Relaxed structures from a DFT study of a Ga dangling bond (backed by three N) near the interface of SiO2 on the polar faces of GaN

They can include metastable forms and reference structures, such as a clean host or a free molecule. Learned potentials proposed many of the starting structures, and made any amorphous part.

A reaction's end (Ga79H7N75O74Si33, net moment 1 μB), relaxed in r2SCAN under constraints:
268
Lattice="11.4786 0 0 -0.4415 11.4701 0 0.483 -0.349 25.1699" pbc="T T T"
N 2.291 8.861 0.436
N 8.455 7.219 0.503
N 4.587 11.124 0.595
N 9.371 4.199 0.697
N 6.241 4.898 0.743
N 3.214 5.748 0.718
N 0.108 6.495 0.715
N 5.405 8.023 0.684
N 1.881 0.476 0.844
N 1.002 3.487 0.845
N 10.703 9.579 0.821
N 7.715 10.361 0.826
N 10.306 1.204 0.901
N 7.187 1.94 0.889
N 4.101 2.742 0.962
Ga 10.245 7.752 1.25
Ga 4.065 9.36 1.214
Ga 3.715 0.9 1.339
Ga 8.006 5.45 1.265
Ga 1.87 7.075 1.264
Ga 7.191 8.56 1.321
Ga 1.02 10.106 1.319
Ga 6.753 0.125 1.372
Ga 8.966 2.448 1.43
Ga 2.754 4.014 1.441
Ga 11.112 4.755 1.36
Ga 4.988 6.217 1.373
Ga 0.556 1.722 1.492
Ga 5.872 3.202 1.522
Ga 9.444 10.903 1.484
N 1.887 7.063 3.246
N 10.24 7.795 3.239
N 4.082 9.334 3.216
N 6.742 0.14 3.332
N 3.674 0.912 3.32
N 11.135 4.744 3.317
N 8.048 5.517 3.255
N 4.974 6.274 3.316
N 7.178 8.554 3.273
N 1.014 10.088 3.279
N 0.575 1.702 3.411
N 8.939 2.461 3.38
N 5.859 3.213 3.435
N 2.757 4 3.373
N 9.405 10.864 3.407
Ga 1.907 0.401 3.95
Ga 0.109 6.543 3.901
Ga 8.496 7.282 3.935
Ga 5.404 8.068 3.923
Ga 2.34 8.829 3.928
Ga 10.73 9.56 3.939
Ga 10.277 1.193 4.007
Ga 7.18 1.919 4.003
Ga 4.076 2.7 3.999
Ga 0.988 3.498 3.997
Ga 9.365 4.263 3.962
Ga 6.306 5.018 3.983
Ga 3.204 5.794 3.955
Ga 7.621 10.334 3.961
Ga 4.535 11.098 3.952
N 1.893 0.41 5.898
N 10.274 1.191 5.947
N 7.162 1.935 5.939
N 0.987 3.49 5.929
N 9.363 4.272 5.913
N 6.294 5.026 5.933
N 3.214 5.79 5.908
N 0.116 6.545 5.873
N 8.495 7.301 5.899
N 5.415 8.067 5.9
N 2.343 8.836 5.892
N 10.736 9.579 5.891
N 7.616 10.343 5.913
N 4.536 11.108 5.918
N 4.074 2.717 5.95
Ga 0.583 1.691 6.545
Ga 8.928 2.476 6.527
Ga 11.139 4.763 6.539
Ga 1.881 7.054 6.525
Ga 10.262 7.81 6.536
Ga 1.015 10.108 6.54
Ga 9.395 10.85 6.517
Ga 6.744 0.15 6.569
Ga 3.647 0.915 6.551
Ga 5.855 3.238 6.561
Ga 2.746 4.014 6.553
Ga 8.046 5.535 6.596
Ga 4.973 6.292 6.582
Ga 7.178 8.569 6.572
Ga 4.103 9.331 6.57
N 6.753 0.162 8.528
N 3.647 0.928 8.501
N 0.596 1.685 8.492
N 8.909 2.482 8.45
N 5.849 3.254 8.511
N 2.721 4.03 8.495
N 11.138 4.753 8.486
N 1.885 7.056 8.475
N 10.254 7.828 8.489
N 7.181 8.579 8.539
N 1.031 10.128 8.498
N 9.404 10.853 8.452
N 8.029 5.54 8.557
N 4.972 6.289 8.56
N 4.113 9.334 8.55
Ga 10.255 1.204 8.996
Ga 7.166 1.969 9.144
Ga 4.056 2.75 9.066
Ga 9.368 4.241 9.128
Ga 0.108 6.549 9.079
Ga 2.314 8.828 9.12
Ga 10.746 9.612 9.126
Ga 4.539 11.152 9.135
Ga 1.905 0.425 9.206
Ga 0.972 3.47 9.161
Ga 3.195 5.787 9.177
Ga 8.507 7.317 9.213
Ga 5.445 8.052 9.22
Ga 7.664 10.365 9.165
Ga 6.273 5.007 9.254
N 10.219 1.236 10.871
N 4.006 2.791 10.951
N 9.358 4.221 11.048
N 0.094 6.567 10.996
N 7.131 1.974 11.101
N 0.921 3.429 11.137
N 3.184 5.789 11.143
N 2.331 8.82 11.084
N 10.808 9.64 11.058
N 7.73 10.391 11.117
N 4.53 11.164 11.122
N 1.94 0.443 11.241
N 8.502 7.318 11.178
N 5.448 8.073 11.241
N 6.241 4.986 11.278
Ga 4.089 9.365 11.508
Ga 9.542 10.954 11.627
Ga 6.795 0.177 11.724
Ga 3.744 1.071 11.738
Ga 0.438 1.593 11.666
Ga 8.928 2.445 11.688
Ga 5.732 3.141 11.74
Ga 11.112 4.784 11.653
Ga 1.83 7.042 11.682
Ga 10.302 7.855 11.739
Ga 2.695 3.984 11.789
Ga 8.071 5.492 11.775
Ga 7.251 8.64 11.888
Ga 1.041 10.096 11.896
Ga 4.919 6.281 11.96
O 11.045 0.343 13.13
O 4.883 2.025 13.206
H 2.694 3.889 13.31
H 1.632 6.999 13.308
O 11.132 5.249 13.405
O 10.655 8.406 13.423
O 6.69 -0.106 13.478
O 9.051 2.006 13.452
O 8.441 5.263 13.519
O 1.697 9.945 13.573
O 7.309 8.925 13.686
O 4.815 6.274 13.787
Si 9.917 0.891 14.235
H 10.362 7.884 14.188
Si 9.823 5.276 14.331
Si 7.116 10.369 14.398
O 8.586 11.065 14.664
Si 4.966 2.382 14.815
O 3.082 7.959 14.753
O 6.123 3.545 14.888
Si 2.453 9.464 14.889
O 3.713 10.473 14.991
Si 3.919 6.592 15.09
O 3.501 2.884 15.295
O 9.901 4.044 15.35
O 2.779 5.432 15.295
O 9.814 6.628 15.289
O 10.668 1.531 15.517
O 5.391 1.161 15.773
O 0.938 3.461 15.785
O 6.235 10.287 15.772
Si 2.473 3.968 15.927
O 7.48 5.714 16.009
Si 4.818 11.032 16.025
Si 10.885 3.031 16.104
Si 6.84 4.208 16.193
O 1.573 9.495 16.233
Si 8.658 6.792 16.414
O 4.773 6.755 16.5
O 8.333 8.384 16.602
O 7.862 3.142 16.845
O 10.565 9.819 16.866
O 5.634 4.416 17.262
O 2.713 4.062 17.497
Si 0.571 9.538 17.48
Si 9.088 9.54 17.481
O 4.266 10.729 17.512
O 10.368 3.075 17.658
O 8.171 10.862 17.712
Si 5.303 5.906 17.818
O 9.195 6.332 17.871
Si 8.808 3.061 18.169
O 0.601 8.124 18.297
O 1.024 10.746 18.482
O 6.656 6.382 18.631
Si 2.806 4.819 18.899
O 4.111 5.792 18.901
Si 8.035 0.169 19.039
O 8.532 1.697 18.968
O 9.422 9.057 18.999
Si 4.455 11.203 19.049
Si 8.174 5.893 19.059
O 6.45 0.111 19.184
O 8.368 4.281 19.16
O 1.503 5.739 19.157
O 4.05 1.097 19.298
Si 1.028 7.224 19.584
O 2.951 3.608 19.936
Si 1.236 -0.194 20.008
O 4.018 9.967 20.022
O 1.688 1.342 20.254
Si 3.164 2.051 20.277
O 2.287 7.952 20.287
Si 9.496 9.996 20.331
O 8.618 6.582 20.447
O 8.171 10.906 20.37
O 10.716 11.054 20.357
O 11.262 7.008 20.621
Si 2.863 9.308 20.957
O 1.66 10.386 21.037
Si 9.816 7.284 21.287
O 9.618 8.881 21.474
O 3.967 2.173 21.67
O 5.349 0.024 22.327
O 3.245 8.914 22.491
Si 4.84 1.463 22.807
O 9.672 6.706 22.821
O 5.748 8.951 23.397
O 4.91 4.451 23.514
O 11.071 4.572 23.541
O 1.102 7.653 23.512
O 6.056 2.227 23.571
O 9.771 2.225 23.616
O 8.36 4.406 23.626
O 2.324 5.051 23.557
O 1.122 1.199 23.725
O 6.983 6.562 23.652
O 7.79 -0.249 23.79
O 4.288 6.899 23.795
O 8.35 8.636 23.792
Si 2.272 8.704 23.79
Ga 5.604 10.689 23.772
O 9.918 10.659 23.811
Ga 0.755 5.899 23.924
Si 8.539 7.05 23.928
O 1.631 10.206 23.867
O 3.704 1.027 23.951
Si 9.788 3.765 24.042
Ga 6.602 3.999 23.963
Ga 10.857 0.898 24.097
Si 3.775 5.38 24.09
Si 5.741 7.554 24.083
Si 8.451 10.168 24.223
Si 2.309 0.283 24.254
H 7.639 1.562 25.032
H 1.497 3.09 24.991
H 11.134 9.35 24.974
H 4.659 2.425 25.117

A reaction's end (Ga79H7N75O74Si33, net moment 1 μB), relaxed in r2SCAN:
268
Lattice="11.4786 0 0 -0.4415 11.4701 0 0.483 -0.349 25.1699" pbc="T T T"
N 2.267 8.881 0.449
N 8.428 7.239 0.522
N 4.561 11.141 0.607
N 9.345 4.216 0.707
N 3.188 5.767 0.725
N 0.083 6.513 0.723
N 5.38 8.042 0.696
N 6.215 4.915 0.752
N 10.677 9.596 0.833
N 7.689 10.381 0.838
N 1.854 0.493 0.858
N 10.281 1.221 0.914
N 7.161 1.957 0.9
N 0.976 3.504 0.857
N 4.073 2.758 0.973
Ga 4.039 9.378 1.228
Ga 7.98 5.467 1.277
Ga 1.844 7.093 1.276
Ga 10.221 7.769 1.264
Ga 7.164 8.58 1.336
Ga 0.993 10.123 1.335
Ga 6.726 0.143 1.385
Ga 3.687 0.916 1.352
Ga 8.94 2.465 1.441
Ga 11.086 4.773 1.371
Ga 4.962 6.235 1.383
Ga 0.53 1.739 1.508
Ga 5.845 3.219 1.531
Ga 2.727 4.032 1.45
Ga 9.419 10.92 1.497
N 4.052 9.349 3.229
N 6.713 0.154 3.345
N 3.645 0.925 3.333
N 11.109 4.759 3.327
N 8.02 5.532 3.265
N 4.945 6.29 3.324
N 1.859 7.079 3.257
N 10.214 7.81 3.251
N 7.15 8.57 3.286
N 0.986 10.102 3.293
N 0.548 1.715 3.426
N 8.912 2.474 3.392
N 5.83 3.227 3.443
N 2.729 4.015 3.383
N 9.378 10.879 3.419
Ga 0.082 6.558 3.916
Ga 8.469 7.297 3.945
Ga 5.375 8.083 3.934
Ga 2.311 8.844 3.945
Ga 1.878 0.413 3.967
Ga 10.25 1.205 4.021
Ga 7.151 1.933 4.012
Ga 4.047 2.714 4.009
Ga 0.96 3.512 4.009
Ga 9.337 4.276 3.97
Ga 6.276 5.032 3.99
Ga 3.175 5.809 3.966
Ga 10.703 9.574 3.954
Ga 7.595 10.35 3.975
Ga 4.506 11.112 3.966
N 1.863 0.417 5.916
N 7.132 1.947 5.947
N 0.958 3.501 5.941
N 9.334 4.282 5.92
N 6.261 5.038 5.937
N 3.183 5.803 5.917
N 0.086 6.558 5.886
N 8.466 7.315 5.906
N 5.384 8.081 5.907
N 2.311 8.848 5.909
N 10.707 9.591 5.905
N 7.59 10.358 5.927
N 4.505 11.119 5.932
N 10.246 1.199 5.962
N 4.042 2.727 5.96
Ga 8.899 2.486 6.533
Ga 11.108 4.775 6.548
Ga 1.851 7.065 6.545
Ga 9.369 10.858 6.539
Ga 6.714 0.163 6.578
Ga 3.616 0.926 6.564
Ga 0.554 1.702 6.558
Ga 5.823 3.25 6.567
Ga 2.716 4.027 6.563
Ga 8.014 5.547 6.596
Ga 4.942 6.305 6.588
Ga 10.231 7.824 6.551
Ga 7.147 8.582 6.577
Ga 4.071 9.342 6.585
Ga 0.981 10.116 6.567
N 6.72 0.173 8.537
N 3.613 0.936 8.518
N 0.567 1.69 8.508
N 8.878 2.485 8.456
N 5.814 3.262 8.517
N 2.692 4.041 8.504
N 11.103 4.759 8.493
N 1.854 7.065 8.494
N 10.218 7.84 8.5
N 7.148 8.594 8.54
N 0.992 10.13 8.532
N 9.381 10.856 8.479
N 7.994 5.549 8.553
N 4.943 6.303 8.56
N 4.081 9.344 8.566
Ga 10.225 1.211 9.009
Ga 7.133 1.98 9.148
Ga 4.022 2.76 9.076
Ga 9.327 4.249 9.118
Ga 0.066 6.56 9.096
Ga 2.285 8.832 9.145
Ga 4.508 11.161 9.143
Ga 1.873 0.428 9.222
Ga 0.944 3.481 9.162
Ga 3.173 5.796 9.194
Ga 8.47 7.326 9.215
Ga 5.419 8.06 9.224
Ga 10.711 9.603 9.178
Ga 7.632 10.375 9.171
Ga 6.239 5.019 9.251
N 10.188 1.246 10.887
N 3.969 2.8 10.964
N 9.304 4.229 11.039
N 0.064 6.56 11.001
N 7.096 1.988 11.103
N 0.889 3.431 11.143
N 3.174 5.8 11.149
N 2.308 8.819 11.117
N 10.775 9.63 11.144
N 7.695 10.406 11.122
N 4.497 11.174 11.138
N 8.436 7.32 11.168
N 5.424 8.084 11.25
N 1.915 0.444 11.279
N 6.199 4.992 11.271
Ga 4.068 9.368 11.511
Ga 11.056 4.778 11.594
Ga 9.499 10.969 11.642
Ga 6.764 0.192 11.722
Ga 3.718 1.086 11.747
Ga 0.408 1.599 11.677
Ga 8.889 2.458 11.693
Ga 5.7 3.158 11.744
Ga 1.802 7.031 11.662
Ga 2.663 4.002 11.791
Ga 8.019 5.505 11.764
Ga 10.241 7.833 11.856
Ga 7.223 8.655 11.898
Ga 1.034 10.097 11.925
Ga 4.902 6.293 11.965
O 10.991 0.335 13.153
O 4.861 2.09 13.228
H 2.621 3.95 13.319
O 11.007 5.197 13.391
O 6.672 -0.029 13.485
O 9.037 2.053 13.464
O 8.33 5.236 13.519
H 0.508 6.175 13.524
O 1.336 6.812 13.499
O 1.545 9.793 13.642
O 7.294 8.998 13.69
O 4.863 6.3 13.808
H 1.935 6.398 14.16
Si 9.889 0.935 14.255
Si 9.695 5.302 14.34
Si 7.071 10.432 14.413
O 8.534 11.137 14.729
Si 4.951 2.454 14.832
O 3.306 8.098 14.842
O 6.119 3.597 14.929
Si 2.441 9.484 14.926
O 3.567 10.657 14.983
Si 4.058 6.692 15.147
O 9.763 6.67 15.241
O 3.494 3.002 15.3
O 2.816 5.578 15.326
O 9.852 4.086 15.372
O 10.708 1.602 15.487
O 6.133 10.324 15.748
O 5.353 1.236 15.803
O 0.926 3.614 15.768
Si 2.475 4.081 15.935
Si 4.736 11.106 16.016
Si 10.888 3.101 16.093
O 7.49 5.723 16.057
Si 6.851 4.218 16.242
O 1.585 9.436 16.286
Si 8.666 6.827 16.419
O 4.878 6.772 16.562
O 8.313 8.411 16.622
O 7.874 3.139 16.869
O 10.564 9.828 16.881
O 5.664 4.418 17.338
O 2.714 4.168 17.499
Si 0.563 9.539 17.511
Si 9.082 9.56 17.493
O 4.215 10.773 17.51
O 10.395 3.1 17.653
O 8.166 10.884 17.712
Si 5.357 5.913 17.889
O 9.23 6.37 17.872
Si 8.839 3.072 18.18
O 0.575 8.142 18.354
O 1.015 10.764 18.494
O 6.705 6.393 18.692
Si 2.825 4.87 18.93
O 4.141 5.828 18.948
Si 4.888 -0.233 19.046
Si 8.033 0.191 19.04
O 8.563 1.71 18.984
O 9.412 9.081 19.013
Si 8.234 5.913 19.076
O 6.445 0.146 19.155
O 8.425 4.301 19.166
O 1.524 5.779 19.212
O 4.049 1.13 19.313
Si 1.04 7.26 19.637
O 2.962 3.63 19.929
Si 1.226 -0.164 20.015
O 4.026 10.006 20.034
O 1.671 1.377 20.243
Si 3.152 2.075 20.286
O 2.306 8 20.308
Si 9.486 10.018 20.345
O 8.155 10.922 20.375
O 10.708 11.075 20.37
O 8.671 6.59 20.468
O 11.295 7.04 20.694
Si 2.871 9.359 20.979
O 1.666 10.436 21.049
Si 9.836 7.312 21.329
O 9.615 8.908 21.493
O 3.932 2.193 21.691
O 5.331 0.047 22.336
O 3.236 8.963 22.517
Si 4.814 1.481 22.821
O 9.67 6.737 22.86
O 5.733 8.971 23.407
O 4.892 4.479 23.517
O 1.095 7.667 23.516
O 6.026 2.248 23.585
O 9.746 2.243 23.626
O 8.338 4.426 23.633
O 11.052 4.586 23.552
O 2.303 5.068 23.562
O 1.099 1.219 23.736
O 6.964 6.583 23.664
O 7.764 -0.228 23.803
O 4.264 6.924 23.805
Si 2.253 8.727 23.805
O 8.328 8.658 23.804
Ga 5.579 10.708 23.784
O 9.892 10.68 23.823
Ga 0.733 5.915 23.933
Si 8.518 7.074 23.95
O 1.592 10.222 23.883
O 3.681 1.033 23.963
Ga 6.579 4.02 23.974
Ga 10.834 0.919 24.111
Si 9.765 3.783 24.052
Si 3.752 5.401 24.098
Si 5.72 7.574 24.094
Si 8.426 10.19 24.236
Si 2.281 0.298 24.268
H 7.615 1.577 25.043
H 1.47 3.104 25.003
H 11.109 9.367 24.986
H 4.633 2.44 25.127

A reaction's end (Ga79H7N75O74Si33, net moment 1 μB), relaxed in r2SCAN:
268
Lattice="11.4786 0 0 -0.4415 11.4701 0 0.483 -0.349 25.1699" pbc="T T T"
N 2.277 8.874 0.441
N 8.441 7.231 0.499
N 4.573 11.134 0.602
N 9.356 4.21 0.701
N 6.226 4.908 0.747
N 3.2 5.76 0.72
N 0.095 6.506 0.718
N 5.39 8.033 0.689
N 1.865 0.486 0.85
N 10.688 9.59 0.825
N 7.699 10.371 0.827
N 10.29 1.215 0.906
N 7.171 1.949 0.895
N 0.987 3.497 0.85
N 4.086 2.752 0.968
Ga 4.051 9.37 1.221
Ga 3.698 0.91 1.345
Ga 7.99 5.463 1.265
Ga 1.856 7.086 1.27
Ga 10.23 7.762 1.252
Ga 7.177 8.57 1.323
Ga 1.004 10.116 1.325
Ga 6.739 0.134 1.379
Ga 8.95 2.458 1.434
Ga 2.739 4.024 1.443
Ga 11.097 4.765 1.363
Ga 4.974 6.227 1.379
Ga 0.54 1.731 1.499
Ga 5.856 3.213 1.529
Ga 9.428 10.913 1.487
N 10.223 7.803 3.241
N 4.065 9.342 3.224
N 6.726 0.146 3.34
N 3.657 0.92 3.328
N 11.118 4.752 3.32
N 8.028 5.526 3.256
N 4.957 6.283 3.321
N 1.871 7.073 3.251
N 7.161 8.563 3.277
N 0.998 10.096 3.284
N 0.557 1.707 3.417
N 8.921 2.466 3.384
N 5.842 3.222 3.442
N 2.742 4.009 3.375
N 9.387 10.872 3.41
Ga 0.092 6.552 3.904
Ga 8.479 7.29 3.937
Ga 5.387 8.075 3.931
Ga 2.322 8.838 3.936
Ga 10.713 9.569 3.941
Ga 1.89 0.407 3.958
Ga 10.259 1.198 4.013
Ga 7.161 1.926 4.008
Ga 4.058 2.709 4.006
Ga 0.974 3.504 3.997
Ga 9.344 4.269 3.96
Ga 6.287 5.027 3.991
Ga 3.187 5.801 3.96
Ga 7.606 10.341 3.971
Ga 4.518 11.107 3.959
N 1.876 0.412 5.908
N 7.14 1.94 5.944
N 0.974 3.493 5.927
N 9.336 4.274 5.909
N 6.271 5.035 5.943
N 3.196 5.797 5.911
N 0.096 6.551 5.875
N 8.475 7.307 5.9
N 5.397 8.072 5.91
N 2.324 8.845 5.9
N 10.719 9.588 5.892
N 7.601 10.347 5.928
N 4.519 11.115 5.924
N 10.254 1.192 5.955
N 4.053 2.726 5.957
Ga 0.565 1.697 6.545
Ga 8.906 2.478 6.528
Ga 11.116 4.759 6.522
Ga 1.865 7.06 6.53
Ga 10.242 7.822 6.53
Ga 9.382 10.85 6.535
Ga 6.726 0.155 6.576
Ga 3.63 0.924 6.557
Ga 5.833 3.244 6.568
Ga 2.726 4.025 6.565
Ga 8.025 5.542 6.597
Ga 4.947 6.298 6.599
Ga 7.16 8.572 6.582
Ga 4.085 9.338 6.577
Ga 0.992 10.112 6.555
N 6.735 0.164 8.537
N 3.631 0.938 8.508
N 0.575 1.688 8.49
N 8.884 2.476 8.451
N 5.827 3.259 8.519
N 2.701 4.046 8.51
N 11.107 4.734 8.456
N 1.864 7.064 8.474
N 10.233 7.841 8.479
N 1 10.13 8.52
N 9.397 10.844 8.479
N 8.007 5.547 8.564
N 4.938 6.296 8.581
N 7.166 8.577 8.556
N 4.098 9.342 8.554
Ga 10.238 1.205 8.998
Ga 0.073 6.533 9.028
Ga 4.032 2.761 9.082
Ga 9.342 4.237 9.116
Ga 2.299 8.834 9.126
Ga 4.519 11.157 9.143
Ga 1.887 0.435 9.203
Ga 7.143 1.972 9.151
Ga 0.95 3.474 9.155
Ga 3.156 5.804 9.225
Ga 8.508 7.319 9.213
Ga 5.425 8.058 9.231
Ga 10.731 9.595 9.175
Ga 7.646 10.367 9.172
Ga 6.245 5.015 9.259
N 10.201 1.23 10.875
N 0.046 6.51 10.902
N 3.978 2.809 10.97
N 9.318 4.21 11.035
N 7.106 1.976 11.109
N 0.894 3.425 11.131
N 2.321 8.839 11.079
N 7.716 10.391 11.124
N 4.511 11.173 11.134
N 1.924 0.464 11.222
N 3.114 5.83 11.209
N 8.49 7.306 11.2
N 10.806 9.61 11.165
N 6.201 4.995 11.278
N 5.436 8.083 11.26
Ga 4.07 9.372 11.523
Ga 11.074 4.769 11.611
Ga 9.522 10.96 11.636
Ga 6.774 0.179 11.728
Ga 3.722 1.081 11.748
Ga 0.423 1.599 11.665
Ga 8.904 2.443 11.686
Ga 1.722 7.09 11.68
Ga 5.707 3.149 11.752
Ga 2.654 3.997 11.812
Ga 8.034 5.476 11.774
Ga 10.416 7.804 11.828
Ga 7.242 8.643 11.893
Ga 1.082 10.13 11.908
Ga 4.882 6.292 11.974
O 11.049 0.365 13.136
O 0.618 7.729 13.128
O 4.88 2.04 13.222
H 2.626 3.866 13.331
H 9.523 8.026 13.275
O 11.074 5.261 13.372
O 6.705 -0.12 13.483
O 9.054 2.033 13.456
O 8.384 5.214 13.516
O 1.791 10.158 13.572
H 0.411 7 13.738
O 7.392 8.944 13.696
O 4.838 6.276 13.799
Si 9.932 0.931 14.24
Si 9.771 5.292 14.312
Si 7.151 10.39 14.416
O 3.11 8.012 14.647
O 8.619 11.092 14.671
Si 4.976 2.414 14.829
O 6.135 3.575 14.881
Si 2.495 9.513 14.861
O 3.769 10.489 15.031
Si 3.914 6.652 15.068
O 9.786 6.685 15.203
O 3.521 2.942 15.315
O 2.761 5.498 15.28
O 9.905 4.094 15.361
O 10.683 1.581 15.515
O 5.413 1.197 15.789
O 0.949 3.513 15.779
O 6.283 10.323 15.793
Si 2.481 4.03 15.922
O 7.48 5.776 15.985
Si 10.898 3.082 16.106
Si 4.862 11.065 16.052
Si 6.843 4.267 16.176
O 1.591 9.486 16.195
Si 8.67 6.855 16.369
O 4.755 6.829 16.487
O 8.362 8.449 16.58
O 7.866 3.207 16.84
O 10.603 9.862 16.868
O 5.631 4.487 17.236
O 2.711 4.139 17.491
Si 0.612 9.554 17.462
Si 9.122 9.589 17.477
O 4.317 10.759 17.539
O 10.378 3.124 17.656
O 8.22 10.922 17.716
Si 5.309 5.978 17.794
O 9.21 6.385 17.826
Si 8.814 3.122 18.161
O 0.625 8.141 18.283
O 1.091 10.754 18.465
O 6.671 6.453 18.594
Si 2.837 4.871 18.903
O 4.131 5.858 18.892
Si 8.078 0.222 19.045
O 8.539 1.76 18.965
Si 8.188 5.961 19.022
O 9.44 9.094 18.994
Si 4.946 -0.245 19.077
O 8.38 4.35 19.143
O 6.497 0.134 19.209
O 1.531 5.774 19.198
O 4.1 1.119 19.326
Si 1.042 7.263 19.591
O 3.023 3.646 19.918
Si 1.287 -0.154 19.978
O 4.069 9.98 20.041
O 1.708 1.397 20.191
Si 3.192 2.086 20.268
O 2.283 8.016 20.295
Si 9.536 10.034 20.324
O 10.773 11.07 20.329
O 8.625 6.649 20.412
O 8.231 10.971 20.374
O 11.267 7.046 20.617
Si 2.89 9.355 20.971
O 1.725 10.475 21.038
Si 9.819 7.324 21.278
O 9.64 8.924 21.474
O 3.941 2.195 21.692
O 5.34 0.043 22.331
O 3.243 8.945 22.508
Si 4.824 1.477 22.817
O 9.653 6.727 22.802
O 5.74 8.966 23.405
O 4.901 4.47 23.512
O 11.053 4.594 23.545
O 1.099 7.662 23.509
O 6.038 2.241 23.584
O 9.76 2.241 23.616
O 8.346 4.422 23.63
O 2.313 5.059 23.559
O 1.11 1.213 23.73
O 6.969 6.578 23.651
O 7.775 -0.234 23.794
O 4.272 6.916 23.799
Si 2.261 8.718 23.796
O 8.342 8.651 23.786
Ga 5.59 10.704 23.778
O 9.904 10.675 23.816
Ga 0.746 5.91 23.928
Si 8.527 7.064 23.92
O 1.605 10.215 23.873
O 3.692 1.028 23.96
Si 9.774 3.781 24.046
Ga 6.588 4.013 23.969
Ga 10.843 0.914 24.102
Si 3.763 5.394 24.092
Si 5.728 7.567 24.087
Si 8.437 10.182 24.223
Si 2.292 0.292 24.259
H 7.621 1.571 25.039
H 1.482 3.096 24.996
H 11.119 9.362 24.978
H 4.648 2.433 25.123
